Relaxed crystal structures

CoTiTe2 (Cmce), relaxed in r2SCAN+rVV10:
{"group": "Cmce", "cell": {"a": 7.797, "b": 14.661, "c": 6.327}, "sites": [["Co", "8f", 0, 0.0582, 0.1474], ["Ti", "8d", 0.2843, 0, 0], ["Te", "8e", 0.25, 0.1584, 0.25], ["Te", "8f", 0, 0.107, 0.7548]]}

CoFeTe2 (P-3m1), relaxed in r2SCAN+rVV10:
{"group": "P-3m1", "cell": {"a": 4.186, "c": 5.217}, "sites": [["Co", "1a", 0, 0, 0], ["Fe", "1b", 0, 0, 0.5], ["Te", "2d", "1/3", "2/3", 0.2437]]}

CoFeTe2 (P-3m1), no spin, relaxed in r2SCAN+rVV10:
{"group": "P-3m1", "cell": {"a": 3.84, "c": 5.315}, "sites": [["Co", "1a", 0, 0, 0], ["Fe", "1b", 0, 0, 0.5], ["Te", "2d", "1/3", "2/3", 0.2529]]}

FeCoPt2 (P4/mmm), relaxed in r2SCAN+rVV10:
{"group": "P4/mmm", "cell": {"a": 3.816, "c": 3.71}, "sites": [["Co", "1a", 0, 0, 0], ["Fe", "1c", 0.5, 0.5, 0], ["Pt", "2e", 0, 0.5, 0.5]]}

Fe2CoPt (Fm-3m), relaxed in r2SCAN+rVV10:
{"group": "Fm-3m", "cell": {"a": 5.899}, "sites": [["Co", "4a", 0, 0, 0], ["Pt", "4b", 0.5, 0.5, 0.5], ["Fe", "8c", 0.25, 0.25, 0.25]]}

Fe2CoPt (P4/mmm), relaxed in r2SCAN+rVV10:
{"group": "P4/mmm", "cell": {"a": 2.79, "c": 6.449}, "sites": [["Co", "1a", 0, 0, 0], ["Pt", "1b", 0, 0, 0.5], ["Fe", "2h", 0.5, 0.5, 0.2259]]}

MnCoPt2 (P4/mmm), relaxed in r2SCAN+rVV10:
{"group": "P4/mmm", "cell": {"a": 3.901, "c": 3.653}, "sites": [["Co", "1a", 0, 0, 0], ["Mn", "1c", 0.5, 0.5, 0], ["Pt", "2e", 0, 0.5, 0.5]]}

Fe2CoIr (Fm-3m), relaxed in r2SCAN+rVV10:
{"group": "Fm-3m", "cell": {"a": 5.859}, "sites": [["Co", "4a", 0, 0, 0], ["Ir", "4b", 0.5, 0.5, 0.5], ["Fe", "8c", 0.25, 0.25, 0.25]]}

MnCoSb2 (P-3m1), relaxed in r2SCAN+rVV10:
{"group": "P-3m1", "cell": {"a": 4.044, "c": 5.286}, "sites": [["Co", "1a", 0, 0, 0], ["Mn", "1b", 0, 0, 0.5], ["Sb", "2d", "1/3", "2/3", 0.2186]]}

Rh2CoSb (I4/mmm), relaxed in r2SCAN+rVV10:
{"group": "I4/mmm", "cell": {"a": 4.009, "c": 7.172}, "sites": [["Co", "2a", 0, 0, 0], ["Sb", "2b", 0, 0, 0.5], ["Rh", "4d", 0, 0.5, 0.25]]}

Fe2CoIr (P4/mmm), relaxed in r2SCAN+rVV10:
{"group": "P4/mmm", "cell": {"a": 2.907, "c": 5.875}, "sites": [["Co", "1a", 0, 0, 0], ["Ir", "1b", 0, 0, 0.5], ["Fe", "2h", 0.5, 0.5, 0.2331]]}

Fe2CoOs (Fm-3m), relaxed in r2SCAN+rVV10:
{"group": "Fm-3m", "cell": {"a": 5.839}, "sites": [["Co", "4a", 0, 0, 0], ["Os", "4b", 0.5, 0.5, 0.5], ["Fe", "8c", 0.25, 0.25, 0.25]]}

Fe2CoIr (P4/mmm), relaxed in r2SCAN+rVV10:
{"group": "P4/mmm", "cell": {"a": 4.145, "c": 2.925}, "sites": [["Co", "1a", 0, 0, 0], ["Ir", "1c", 0.5, 0.5, 0], ["Fe", "2e", 0, 0.5, 0.5]]}

Fe2CoIr (P4/mmm), relaxed in r2SCAN+rVV10:
{"group": "P4/mmm", "cell": {"a": 2.893, "c": 11.814}, "sites": [["Fe", "1a", 0, 0, 0], ["Fe", "1b", 0, 0, 0.5], ["Fe", "2g", 0, 0, 0.2344], ["Co", "2h", 0.5, 0.5, 0.1181], ["Ir", "2h", 0.5, 0.5, 0.3644]]}

Fe2CoIr (Imm2), relaxed in r2SCAN+rVV10:
{"group": "Imm2", "cell": {"a": 2.892, "b": 4.147, "c": 8.286}, "sites": [["Fe", "2a", 0, 0, 0], ["Fe", "2b", 0, 0.5, 0.2536], ["Co", "2a", 0, 0, 0.5131], ["Ir", "2b", 0, 0.5, 0.7552]]}

Fe2CoIr (Imm2), no spin, relaxed in r2SCAN+rVV10:
{"group": "Imm2", "cell": {"a": 2.58, "b": 4.139, "c": 8.463}, "sites": [["Fe", "2a", 0, 0, 0], ["Fe", "2b", 0, 0.5, 0.2578], ["Co", "2a", 0, 0, 0.536], ["Ir", "2b", 0, 0.5, 0.787]]}
